Relaxed surfaces of Te24Y8Bi5Sn3 (Cm)

Miller indices refer to the conventional cell with roughly a = 15.1 Å, b = 8.7 Å, c = 20.9 Å, beta = 96.9°. A slab's termination, or an adsorbate's site, needn't be the most stable one. Unless it was free, the lattice is the bulk crystal's, which may come from another functional.

A (001) slab (5 Bi, 3 Sn, 24 Te and 8 Y atoms), relaxed in RPBE with the first 24 atoms held:
40
Lattice="8.6649 0 0 -4.3325 7.5273 0 0 0 33.1117" pbc="T T F"
Te 0 2.51 11.267
Te 4.332 2.532 11.263
Te -2.193 6.314 11.273
Te 2.193 6.314 11.273
Sn 0 0.042 13.41
Bi 4.332 0.044 13.416
Bi 2.179 3.783 13.413
Bi 6.486 3.783 13.413
Te 2.156 1.276 15.147
Te 6.509 1.276 15.147
Te 0 5.044 15.133
Te 4.332 5.08 15.126
Te 0 2.518 18.01
Te 4.332 2.509 17.986
Te -2.169 6.236 17.997
Te 2.169 6.236 17.997
Sn 2.168 3.736 19.703
Sn 6.496 3.736 19.703
Bi 0 7.525 19.695
Bi 4.332 7.525 19.703
Te 0 4.976 21.839
Te 4.332 4.975 21.844
Te 2.168 1.252 21.861
Te 6.497 1.252 21.861
Te 0 0.022 7.547
Te 4.332 0.013 7.58
Te -2.158 3.791 7.584
Te 2.158 3.791 7.584
Y 2.156 1.272 9.215
Y 6.509 1.272 9.215
Y 4.332 5.058 9.217
Y 0 5.046 9.259
Y 0 2.499 23.894
Y 4.332 2.499 23.895
Y -2.167 6.243 23.867
Y 2.167 6.243 23.867
Te 0 7.5 25.532
Te 4.332 7.501 25.531
Te 2.166 3.752 25.561
Te 6.499 3.752 25.561

A (001) slab with CO added as an adsorbate (5 Bi, 1 C, 1 O, 3 Sn, 24 Te and 8 Y atoms), relaxed in RPBE with the first 32 atoms held:
42
Lattice="8.6649 0 0 -4.3325 7.5273 0 0 0 33.1117" pbc="T T F"
Te 2.166 3.752 6.301
Te 6.499 3.752 6.301
Te 0 7.5 6.329
Te 4.332 7.501 6.33
Y 0 2.499 7.967
Y 4.332 2.499 7.967
Y -2.167 6.243 7.995
Y 2.167 6.243 7.995
Te 2.168 1.252 10.001
Te 6.497 1.252 10.001
Te 0 4.976 10.023
Te 4.332 4.975 10.018
Sn 2.168 3.736 12.159
Sn 6.496 3.736 12.159
Bi 0 7.525 12.167
Bi 4.332 7.525 12.158
Te 0 2.518 13.852
Te 4.332 2.509 13.876
Te -2.169 6.236 13.865
Te 2.169 6.236 13.865
Te 2.156 1.276 16.715
Te 6.509 1.276 16.715
Te 0 5.044 16.729
Te 4.332 5.08 16.736
Bi 4.332 0.044 18.446
Bi 2.179 3.783 18.448
Bi 6.486 3.783 18.448
Sn 0 0.042 18.452
Te 0 2.51 20.594
Te 4.332 2.532 20.599
Te -2.193 6.314 20.589
Te 2.193 6.314 20.589
Y 2.155 1.271 22.635
Y 6.507 1.272 22.637
Y -0.001 5.044 22.593
Y 4.332 5.053 22.633
Te -0.001 0.019 24.309
Te 4.33 0.011 24.277
Te -2.159 3.789 24.275
Te 2.157 3.788 24.273
O 2.178 6.446 28.487
C 1.438 5.589 28.607

A (001) slab with CO2H added as an adsorbate (5 Bi, 1 C, 1 H, 2 O, 3 Sn, 24 Te and 8 Y atoms), relaxed in RPBE with the first 32 atoms held:
44
Lattice="8.6649 0 0 -4.3325 7.5273 0 0 0 33.1117" pbc="T T F"
Te 0 0.022 6.297
Te 4.332 0.013 6.33
Te -2.158 3.791 6.334
Te 2.158 3.791 6.334
Y 2.156 1.272 7.965
Y 6.509 1.272 7.965
Y 0 5.046 8.009
Y 4.332 5.058 7.967
Te 0 2.51 10.017
Te 4.332 2.532 10.013
Te -2.193 6.314 10.023
Te 2.193 6.314 10.023
Sn 0 0.042 12.16
Bi 4.332 0.044 12.166
Bi 2.179 3.783 12.163
Bi 6.486 3.783 12.163
Te 2.156 1.276 13.897
Te 6.509 1.276 13.897
Te 0 5.044 13.883
Te 4.332 5.08 13.876
Te 4.332 2.509 16.736
Te -2.169 6.236 16.747
Te 2.169 6.236 16.747
Te 0 2.518 16.76
Bi 0 7.525 18.445
Sn 2.168 3.736 18.453
Sn 6.496 3.736 18.453
Bi 4.332 7.525 18.453
Te 2.168 1.252 20.611
Te 6.497 1.252 20.611
Te 0 4.976 20.589
Te 4.332 4.975 20.594
Y -0.012 2.601 22.547
Y -2.079 6.197 22.542
Y 4.339 2.49 22.613
Y 2.066 6.188 22.555
Te 4.328 7.521 24.182
Te 2.15 3.738 24.31
Te -2.16 3.756 24.287
Te -0.001 7.495 24.275
H 1.082 1.836 26.089
C 0.184 0.169 26.469
O 0.815 1.273 26.855
O 4.073 6.839 27.166

A (001) slab with CO2H added as an adsorbate (5 Bi, 1 C, 1 H, 2 O, 3 Sn, 24 Te and 8 Y atoms), relaxed in RPBE with the first 32 atoms held:
44
Lattice="8.6649 0 0 -4.3325 7.5273 0 0 0 33.1117" pbc="T T F"
Te 2.166 3.752 6.301
Te 6.499 3.752 6.301
Te 0 7.5 6.329
Te 4.332 7.501 6.33
Y 0 2.499 7.967
Y 4.332 2.499 7.967
Y -2.167 6.243 7.995
Y 2.167 6.243 7.995
Te 2.168 1.252 10.001
Te 6.497 1.252 10.001
Te 0 4.976 10.023
Te 4.332 4.975 10.018
Sn 2.168 3.736 12.159
Sn 6.496 3.736 12.159
Bi 0 7.525 12.167
Bi 4.332 7.525 12.158
Te 0 2.518 13.852
Te 4.332 2.509 13.876
Te -2.169 6.236 13.865
Te 2.169 6.236 13.865
Te 2.156 1.276 16.715
Te 6.509 1.276 16.715
Te 0 5.044 16.729
Te 4.332 5.08 16.736
Bi 4.332 0.044 18.446
Bi 2.179 3.783 18.448
Bi 6.486 3.783 18.448
Sn 0 0.042 18.452
Te 0 2.51 20.594
Te 4.332 2.532 20.599
Te -2.193 6.314 20.589
Te 2.193 6.314 20.589
Y 0.091 5.087 22.491
Y 6.509 1.155 22.577
Y 2.143 1.273 22.6
Y 4.248 5.107 22.559
Te -2.144 3.793 24.178
Te 8.655 0.013 24.306
Te 2.159 3.796 24.255
Te -0.007 7.523 24.285
H -1.1 5.673 26.073
C -2.087 4.059 26.464
O -1.451 5.162 26.842
O 6.063 3.248 27.167
